Relaxed surfaces of NiFe2O4 (P4122)

Miller indices refer to the conventional cell with roughly a = 5.9 Å, c = 8.3 Å. A slab's termination, or an adsorbate's site, needn't be the most stable one. Unless it was free, the lattice is the bulk crystal's, which may come from another functional.

A (001) slab with H added as an adsorbate (16 Fe, 1 H, 8 Ni and 32 O atoms, net moment 17 μB), relaxed in r2SCAN+U with the first 15 atoms held:
57
Lattice="8.3565 0 0 0 8.3565 0 0 0 22.497" pbc="T T F"
Fe 4.732 6.814 6.617
O 4.994 0.982 6.799
O 3.196 2.952 6.848
O 5.398 5.086 6.78
O 0.924 5.311 6.808
O 7.265 7.176 6.826
O 1.258 0.936 6.938
Ni 5.199 3.06 6.912
Ni 0.947 7.314 6.912
O 2.996 7.536 6.86
Fe 3.06 1.109 6.989
O 7.178 3.251 6.977
Fe 7.384 5.177 6.972
Fe 2.056 4.17 7.774
Fe 6.325 0.087 7.865
O 0.986 3.106 8.944
Fe 7.249 3.063 8.883
O 7.261 5.137 8.938
O 3.143 5.271 8.923
O 5.115 7.247 8.861
O 1.1 7.334 8.948
O 3.091 0.948 8.975
Ni 1.045 1.022 8.967
O 7.378 1.103 9.011
O 5.253 3.137 8.957
Ni 5.202 5.168 8.96
Fe 3.07 7.249 9.033
Fe 4.151 2.086 10.038
Fe 8.333 6.265 9.991
Fe 1.071 3.118 10.847
O 5.264 0.942 11.036
O 7.408 3.106 10.97
O 5.181 5.283 11.03
O 3.195 7.26 11.018
Ni 7.328 1.051 11.056
O 1.02 1.162 11.085
O 3 3.122 11.111
O 1.035 5.124 11.073
Ni 3.125 5.17 11.111
O 7.254 7.331 11.077
Fe 5.241 7.241 11.169
Fe 6.257 4.174 12.112
Fe 2.123 0.034 12.185
Fe 5.189 1.082 13.005
Fe 1.059 5.446 13.036
O 5.193 3.028 13.08
O 2.794 4.936 13.117
O 5.461 7.495 13.064
Ni 7.383 7.515 13.093
O 3.297 1.038 13.205
O 7.206 1.132 13.174
Ni 3.156 3.039 13.205
O 0.947 7.31 13.182
O 7.721 4.617 13.347
Fe 8.048 2.704 13.773
O 1.511 2.687 14.401
H 1.772 1.805 14.692

A (001) slab with H added as an adsorbate (16 Fe, 1 H, 8 Ni and 32 O atoms, net moment 17 μB), relaxed in r2SCAN+U with the first 15 atoms held:
57
Lattice="8.3565 0 0 0 8.3565 0 0 0 22.497" pbc="T T F"
Fe 4.732 6.814 6.617
O 4.994 0.982 6.799
O 3.196 2.952 6.848
O 5.398 5.086 6.78
O 0.924 5.311 6.808
O 7.265 7.176 6.826
O 1.258 0.936 6.938
Ni 5.199 3.06 6.912
Ni 0.947 7.314 6.912
O 2.996 7.536 6.86
Fe 3.06 1.109 6.989
O 7.178 3.251 6.977
Fe 7.384 5.177 6.972
Fe 2.056 4.17 7.774
Fe 6.325 0.087 7.865
O 5.283 3.145 8.941
Fe 7.321 3.065 8.882
O 7.264 5.142 8.938
Ni 5.208 5.172 8.924
O 3.153 5.291 8.893
O 1.094 7.344 8.939
O 5.118 7.269 8.884
O 3.102 0.95 8.968
Ni 1.053 1.045 8.973
O 7.373 1.096 9.023
O 1.009 3.121 9.015
Fe 3.053 7.261 9.008
Fe 4.177 2.093 9.997
Fe 8.341 6.265 9.983
Fe 1.066 3.084 11.046
O 7.378 3.087 10.951
O 1.065 5.151 11.049
Ni 3.128 5.196 11.046
O 5.15 5.31 10.97
O 3.194 7.291 10.998
O 5.276 0.985 11.082
Ni 7.347 1.015 11.067
O 1.02 1.096 11.063
O 3.073 3.144 11.08
Fe 5.225 7.274 11.102
O 7.229 7.327 11.059
Fe 6.21 4.192 11.999
Fe 2.091 8.341 12.185
Fe 5.057 1.038 13.026
Fe 1.139 5.313 13.003
O 5.399 7.535 13.042
Ni 3.085 3.107 13.104
O 1.023 3.245 13.104
O 2.977 5.028 13.088
Ni 7.301 7.121 13.06
O 3.195 1.131 13.195
O 7.413 5.073 13.234
O 0.931 7.224 13.17
O 7.462 1.032 13.304
O 5.515 2.907 13.277
H 8.346 0.701 13.535
Fe 7.562 3.023 13.74

A (001) slab with H added as an adsorbate (16 Fe, 1 H, 8 Ni and 32 O atoms, net moment 17 μB), relaxed in r2SCAN+U with the first 15 atoms held:
57
Lattice="8.3565 0 0 0 8.3565 0 0 0 22.497" pbc="T T F"
Fe 4.732 6.814 6.617
O 4.994 0.982 6.799
O 3.196 2.952 6.848
O 5.398 5.086 6.78
O 0.924 5.311 6.808
O 7.265 7.176 6.826
O 1.258 0.936 6.938
Ni 5.199 3.06 6.912
Ni 0.947 7.314 6.912
O 2.996 7.536 6.86
Fe 3.06 1.109 6.989
O 7.178 3.251 6.977
Fe 7.384 5.177 6.972
Fe 2.056 4.17 7.774
Fe 6.325 0.087 7.865
O 5.299 3.129 8.943
Fe 7.316 3.071 8.898
Ni 5.21 5.147 8.924
O 7.268 5.126 8.944
O 3.157 5.293 8.873
O 1.065 7.346 8.939
O 5.12 7.258 8.874
Ni 1.044 1.05 8.981
O 3.093 0.952 8.961
O 7.368 1.11 9.018
O 0.994 3.127 9.007
Fe 3.01 7.258 8.999
Fe 4.18 2.085 10
Fe 8.333 6.256 10.006
O 5.248 0.927 11.048
Fe 1.117 3.114 11.015
O 3.089 3.164 11.046
O 1.092 5.159 11.035
Ni 3.149 5.216 11.036
O 5.18 5.292 10.962
Fe 5.222 7.247 10.95
O 3.186 7.304 10.965
O 7.196 7.317 11.047
Ni 7.306 0.987 11.055
O 0.997 1.123 11.075
O 7.41 3.068 11.108
Fe 6.247 4.259 12.138
Fe 2.092 0.024 12.197
Fe 5.1 1.1 12.999
Fe 1.154 5.346 13.006
O 5.239 7.33 13.025
Ni 3.219 3.179 13.086
O 1.175 3.304 13.091
O 3.049 5.154 13.069
O 0.962 7.247 13.133
Ni 7.325 7.188 13.081
O 7.036 0.831 13.217
O 3.234 1.124 13.196
O 5.274 3.013 13.158
O 7.487 5.191 13.188
H 4.567 6.691 13.333
Fe 7.905 2.469 13.389

A (001) slab with H added as an adsorbate (16 Fe, 1 H, 8 Ni and 32 O atoms, net moment 17 μB), relaxed in r2SCAN+U with the first 15 atoms held:
57
Lattice="8.3565 0 0 0 8.3565 0 0 0 22.497" pbc="T T F"
Fe 4.732 6.814 6.617
O 4.994 0.982 6.799
O 3.196 2.952 6.848
O 5.398 5.086 6.78
O 0.924 5.311 6.808
O 7.265 7.176 6.826
O 1.258 0.936 6.938
Ni 5.199 3.06 6.912
Ni 0.947 7.314 6.912
O 2.996 7.536 6.86
Fe 3.06 1.109 6.989
O 7.178 3.251 6.977
Fe 7.384 5.177 6.972
Fe 2.056 4.17 7.774
Fe 6.325 0.087 7.865
O 5.3 3.133 8.949
Fe 7.309 3.069 8.89
O 7.27 5.121 8.944
Ni 5.213 5.161 8.924
O 3.152 5.288 8.88
O 1.085 7.348 8.935
O 5.113 7.254 8.856
Ni 1.046 1.044 8.979
O 3.093 0.96 8.967
O 7.373 1.112 9.021
O 0.996 3.126 9.012
Fe 3.049 7.273 9.003
Fe 4.186 2.084 10.007
Fe 8.335 6.268 9.982
O 5.249 0.932 11.043
Fe 1.117 3.103 10.995
O 1.083 5.161 11.042
Ni 3.134 5.209 10.984
O 5.159 5.271 10.963
O 3.167 7.283 10.974
O 7.218 7.316 11.038
Ni 7.304 0.986 11.058
O 1.004 1.125 11.092
O 7.424 3.069 11.129
O 3.086 3.176 11.057
Fe 5.218 7.235 11.085
Fe 6.199 4.219 12.132
Fe 2.089 0.006 12.202
Fe 5.115 0.988 13.014
Fe 0.991 5.349 12.983
O 5.265 7.378 13.01
Ni 3.241 3.111 13.078
O 1.217 3.369 13.119
O 3.059 5.154 13.078
Ni 7.282 7.229 13.077
O 7.091 0.877 13.217
O 3.217 1.114 13.19
O 5.247 2.975 13.162
O 7.433 5.182 13.188
O 0.965 7.219 13.165
Fe 7.939 2.501 13.381
H 3.701 5.815 13.385

A (001) slab (16 Fe, 8 Ni and 32 O atoms, net moment 16 μB), relaxed in r2SCAN+U with the first 15 atoms held:
56
Lattice="8.3565 0 0 0 8.3565 0 0 0 22.497" pbc="T T F"
Fe 4.732 6.814 6.617
O 4.994 0.982 6.799
O 3.196 2.952 6.848
O 5.398 5.086 6.78
O 0.924 5.311 6.808
O 7.265 7.176 6.826
O 1.258 0.936 6.938
Ni 5.199 3.06 6.912
Ni 0.947 7.314 6.912
O 2.996 7.536 6.86
Fe 3.06 1.109 6.989
O 7.178 3.251 6.977
Fe 7.384 5.177 6.972
Fe 2.056 4.17 7.774
Fe 6.325 0.087 7.865
O 5.296 3.137 8.949
Fe 7.302 3.066 8.887
O 7.265 5.12 8.943
Ni 5.209 5.166 8.924
O 3.152 5.289 8.882
O 1.091 7.345 8.935
O 5.113 7.256 8.851
Ni 1.047 1.035 8.981
O 3.094 0.96 8.966
O 7.375 1.109 9.026
O 0.993 3.115 9.006
Fe 3.056 7.272 9.002
Fe 4.185 2.085 10.006
Fe 8.336 6.264 9.979
O 5.256 0.943 11.044
Fe 1.11 3.088 10.979
O 1.068 5.135 11.016
Ni 3.113 5.218 10.998
O 5.143 5.29 10.963
O 3.175 7.295 10.976
O 7.227 7.311 11.039
Ni 7.315 0.987 11.067
O 1.016 1.108 11.108
O 7.41 3.079 11.12
O 3.076 3.172 11.052
Fe 5.22 7.248 11.108
Fe 6.201 4.263 12.106
Fe 2.115 8.341 12.212
Fe 5.138 1.003 13.015
O 2.869 5.141 13.05
Fe 1.094 5.276 12.998
O 5.345 7.422 13.01
Ni 3.223 3.135 13.068
O 1.168 3.375 13.123
O 0.979 7.104 13.133
Ni 7.326 7.238 13.075
O 7.137 0.916 13.204
O 3.231 1.129 13.177
O 5.265 3.016 13.156
O 7.545 5.134 13.194
Fe 7.781 2.646 13.382
